Relaxed structures from a DFT study of Zr(CH2)(CH3) adsorbed on Si-terminated ZrSi2(021) (axes c < a < b)

They can include metastable forms and reference structures, such as a clean host or a free molecule. Learned potentials proposed many of the starting structures, and made any amorphous part.

A slab (C2H5Si36Zr19), relaxed in rev-vdW-DF2 with the first 30 atoms held:
62
Lattice="9.9472 0 0 -3.7619 9.2084 0 0 0 27.5" pbc="T T F"
Si 2.498 0.55 6
Si 4.559 3.619 6
Si 6.621 6.689 6
Si 7.399 1.712 6.352
Si -0.487 4.781 6.352
Si 1.575 7.851 6.352
Zr 9.669 0.187 7.045
Zr 1.783 3.256 7.045
Zr 3.845 6.326 7.045
Zr 4.782 1.242 7.301
Zr 6.844 4.311 7.301
Zr -1.041 7.381 7.301
Si -0.833 2.787 7.993
Si 1.229 5.856 7.993
Si 3.291 8.926 7.993
Si 2.007 0.879 8.345
Si 4.068 3.949 8.345
Si 6.13 7.018 8.345
Si 5.917 2.707 9.291
Si -1.969 5.777 9.291
Si 0.093 8.846 9.291
Si 8.756 0.8 9.642
Si 0.871 3.869 9.642
Si 2.932 6.939 9.642
Zr 3.141 2.345 10.335
Zr 5.202 5.414 10.335
Zr -2.683 8.484 10.335
Zr 6.14 0.33 10.591
Zr 8.202 3.4 10.591
Zr 0.316 6.469 10.591
Si 0.52 1.88 11.289
Si 2.578 4.947 11.302
Si 4.628 8.029 11.281
Si 5.405 3.046 11.652
Si -2.467 6.115 11.653
Si -0.409 9.192 11.652
Si 7.232 1.829 12.593
Si -0.612 4.872 12.562
Si 1.399 7.95 12.598
Si 2.264 2.93 12.947
Si 4.32 6.047 12.983
Si -3.6 9.07 12.982
Zr 4.567 1.389 13.638
Zr 6.615 4.477 13.598
Zr -1.283 7.544 13.602
Zr -0.393 2.511 13.825
Zr 1.646 5.518 13.873
Zr 3.703 8.645 13.872
Si 1.868 0.858 14.499
Si 4.054 4.096 14.476
Si 5.921 7.165 14.532
Si 7.035 2.015 14.932
Si -1.054 5.189 14.915
Si 1.159 8.079 14.934
C 0.401 4.277 15.709
Zr 2.264 2.979 15.955
H 0.033 3.21 15.979
H 0.506 4.718 16.725
H 3.593 2.274 18.248
C 2.633 2.82 18.151
H 1.868 2.238 18.695
H 2.754 3.79 18.664

A slab (C2H5Si36Zr19), relaxed in rev-vdW-DF2 with the first 30 atoms held:
62
Lattice="9.9472 0 0 -3.7619 9.2084 0 0 0 27.5" pbc="T T F"
Si 2.498 0.55 6
Si 4.559 3.619 6
Si 6.621 6.689 6
Si 7.399 1.712 6.352
Si -0.487 4.781 6.352
Si 1.575 7.851 6.352
Zr 9.669 0.187 7.045
Zr 1.783 3.256 7.045
Zr 3.845 6.326 7.045
Zr 4.782 1.242 7.301
Zr 6.844 4.311 7.301
Zr -1.041 7.381 7.301
Si -0.833 2.787 7.993
Si 1.229 5.856 7.993
Si 3.291 8.926 7.993
Si 2.007 0.879 8.345
Si 4.068 3.949 8.345
Si 6.13 7.018 8.345
Si 5.917 2.707 9.291
Si -1.969 5.777 9.291
Si 0.093 8.846 9.291
Si 8.756 0.8 9.642
Si 0.871 3.869 9.642
Si 2.932 6.939 9.642
Zr 3.141 2.345 10.335
Zr 5.202 5.414 10.335
Zr -2.683 8.484 10.335
Zr 6.14 0.33 10.591
Zr 8.202 3.4 10.591
Zr 0.316 6.469 10.591
Si 0.518 1.878 11.289
Si 2.564 4.957 11.281
Si 4.643 8.021 11.302
Si 5.415 3.041 11.653
Si -2.476 6.122 11.652
Si -0.417 9.181 11.652
Si 7.267 1.794 12.562
Si -0.658 4.891 12.593
Si 1.416 7.977 12.598
Si -3.557 9.074 12.947
Si 2.251 2.972 12.982
Si 4.283 5.992 12.983
Zr 4.54 1.404 13.602
Zr 6.604 4.461 13.598
Zr -1.259 7.525 13.638
Zr -0.411 2.484 13.825
Zr 1.645 5.581 13.872
Zr 3.761 8.668 13.873
Si 1.973 1.016 14.5
Si 3.853 4.088 14.532
Si 5.989 6.975 14.476
Si 6.806 2.084 14.915
Si -0.905 5.003 14.932
Si 1.205 8.15 14.934
C 8.201 1.081 15.709
H 9.049 1.824 15.979
Zr -3.603 9.056 15.955
H 7.831 0.817 16.725
C -3.325 8.782 18.154
H -2.406 8.171 18.263
H 5.801 8.229 18.643
H 0.599 0.512 18.711

A slab (C2H5Si36Zr19), relaxed in rev-vdW-DF2 with the first 30 atoms held:
62
Lattice="9.9472 0 0 -3.7619 9.2084 0 0 0 27.5" pbc="T T F"
Si 2.498 0.55 6
Si 4.559 3.619 6
Si 6.621 6.689 6
Si 7.399 1.712 6.352
Si -0.487 4.781 6.352
Si 1.575 7.851 6.352
Zr 9.669 0.187 7.045
Zr 1.783 3.256 7.045
Zr 3.845 6.326 7.045
Zr 4.782 1.242 7.301
Zr 6.844 4.311 7.301
Zr -1.041 7.381 7.301
Si -0.833 2.787 7.993
Si 1.229 5.856 7.993
Si 3.291 8.926 7.993
Si 2.007 0.879 8.345
Si 4.068 3.949 8.345
Si 6.13 7.018 8.345
Si 5.917 2.707 9.291
Si -1.969 5.777 9.291
Si 0.093 8.846 9.291
Si 8.756 0.8 9.642
Si 0.871 3.869 9.642
Si 2.932 6.939 9.642
Zr 3.141 2.345 10.335
Zr 5.202 5.414 10.335
Zr -2.683 8.484 10.335
Zr 6.14 0.33 10.591
Zr 8.202 3.4 10.591
Zr 0.316 6.469 10.591
Si 0.514 1.873 11.248
Si 2.573 4.951 11.274
Si 4.628 8.023 11.263
Si 5.416 3.034 11.672
Si -2.476 6.118 11.652
Si -0.416 9.198 11.662
Si 7.263 1.792 12.601
Si -0.663 4.949 12.602
Si 1.386 7.955 12.599
Si 2.309 2.96 13.003
Si 4.309 5.973 12.958
Si -3.593 9.118 12.969
Zr 6.641 4.421 13.64
Zr 4.599 1.386 13.68
Zr -0.357 2.584 13.749
Zr -1.304 7.589 13.673
Zr 1.67 5.551 13.839
Zr 3.676 8.564 13.845
Si 1.904 1.039 14.522
Si 6.032 6.982 14.484
Si 3.903 4.066 14.552
Si 1.136 8.083 14.943
Si 7.176 1.932 14.983
Si -0.858 5.055 14.952
H 3.899 6.959 15.754
C 4.807 7.602 15.808
Zr 9.597 0.378 15.909
H 5.064 7.626 16.892
C -0.366 1.069 18.022
H -0.08 2.138 18.018
H 8.603 0.983 18.524
H 0.382 0.526 18.63

A slab (C2H5Si36Zr19), relaxed in rev-vdW-DF2 with the first 30 atoms held:
62
Lattice="9.9472 0 0 -3.7619 9.2084 0 0 0 27.5" pbc="T T F"
Si 2.498 0.55 6
Si 4.559 3.619 6
Si 6.621 6.689 6
Si 7.399 1.712 6.352
Si -0.487 4.781 6.352
Si 1.575 7.851 6.352
Zr 9.669 0.187 7.045
Zr 1.783 3.256 7.045
Zr 3.845 6.326 7.045
Zr 4.782 1.242 7.301
Zr 6.844 4.311 7.301
Zr -1.041 7.381 7.301
Si -0.833 2.787 7.993
Si 1.229 5.856 7.993
Si 3.291 8.926 7.993
Si 2.007 0.879 8.345
Si 4.068 3.949 8.345
Si 6.13 7.018 8.345
Si 5.917 2.707 9.291
Si -1.969 5.777 9.291
Si 0.093 8.846 9.291
Si 8.756 0.8 9.642
Si 0.871 3.869 9.642
Si 2.932 6.939 9.642
Zr 3.141 2.345 10.335
Zr 5.202 5.414 10.335
Zr -2.683 8.484 10.335
Zr 6.14 0.33 10.591
Zr 8.202 3.4 10.591
Zr 0.316 6.469 10.591
Si 4.638 8.021 11.217
Si 0.522 1.897 11.272
Si 2.565 4.939 11.272
Si -2.462 6.108 11.65
Si 5.404 3.047 11.672
Si -0.416 9.193 11.672
Si 7.247 1.823 12.607
Si -0.651 4.892 12.606
Si 1.414 7.95 12.607
Si 2.287 2.918 13.027
Si 4.312 5.97 12.986
Si -3.534 9.098 12.985
Zr 6.619 4.473 13.646
Zr -1.276 7.529 13.646
Zr 4.568 1.386 13.668
Zr 3.763 8.608 13.701
Zr -0.362 2.486 13.839
Zr 1.685 5.534 13.839
Si 5.963 7.131 14.434
Si 1.836 0.996 14.538
Si 3.896 4.062 14.538
Si -0.852 5.027 14.947
Si 7.022 2.043 14.988
Si 1.126 8.073 14.989
C 4.858 7.874 15.838
H 4.534 6.999 16.447
H 5.546 8.505 16.446
Zr 3.018 9.11 16.492
C 6.58 0.043 18.718
H 6.749 1.089 19.034
H 1.777 8.985 18.985
H 3.494 8.605 19.301

A slab (C2H5Si36Zr19), relaxed in rev-vdW-DF2 with the first 30 atoms held:
62
Lattice="9.9472 0 0 -3.7619 9.2084 0 0 0 27.5" pbc="T T F"
Si 2.498 0.55 6
Si 4.559 3.619 6
Si 6.621 6.689 6
Si 7.399 1.712 6.352
Si -0.487 4.781 6.352
Si 1.575 7.851 6.352
Zr 9.669 0.187 7.045
Zr 1.783 3.256 7.045
Zr 3.845 6.326 7.045
Zr 4.782 1.242 7.301
Zr 6.844 4.311 7.301
Zr -1.041 7.381 7.301
Si -0.833 2.787 7.993
Si 1.229 5.856 7.993
Si 3.291 8.926 7.993
Si 2.007 0.879 8.345
Si 4.068 3.949 8.345
Si 6.13 7.018 8.345
Si 5.917 2.707 9.291
Si -1.969 5.777 9.291
Si 0.093 8.846 9.291
Si 8.756 0.8 9.642
Si 0.871 3.869 9.642
Si 2.932 6.939 9.642
Zr 3.141 2.345 10.335
Zr 5.202 5.414 10.335
Zr -2.683 8.484 10.335
Zr 6.14 0.33 10.591
Zr 8.202 3.4 10.591
Zr 0.316 6.469 10.591
Si 0.516 1.872 11.274
Si 2.573 4.964 11.277
Si 4.647 8.027 11.271
Si 5.4 3.056 11.672
Si -2.497 6.125 11.658
Si -0.411 9.192 11.652
Si 7.237 1.816 12.567
Si -0.671 4.935 12.584
Si 1.373 7.958 12.591
Si 2.289 2.985 13.015
Si 4.314 5.981 12.995
Si -3.607 9.083 12.992
Zr -1.302 7.541 13.64
Zr 4.606 1.394 13.66
Zr -0.398 2.566 13.744
Zr 6.623 4.447 13.658
Zr 3.657 8.589 13.774
Zr 1.667 5.562 13.858
Si 1.934 1.033 14.475
Si 3.907 4.105 14.557
Si 5.966 7.051 14.555
Si 7.114 1.929 14.933
Si -0.867 5.036 14.925
Si 1.162 8.1 14.934
Zr 9.607 0.16 15.882
C 1.723 0.926 16.332
H 2.506 0.349 16.844
H 1.472 1.859 16.873
H 3.738 8.913 17.74
C 8.44 0.282 17.775
H 8.212 1.29 18.158
H 5.354 8.993 18.503
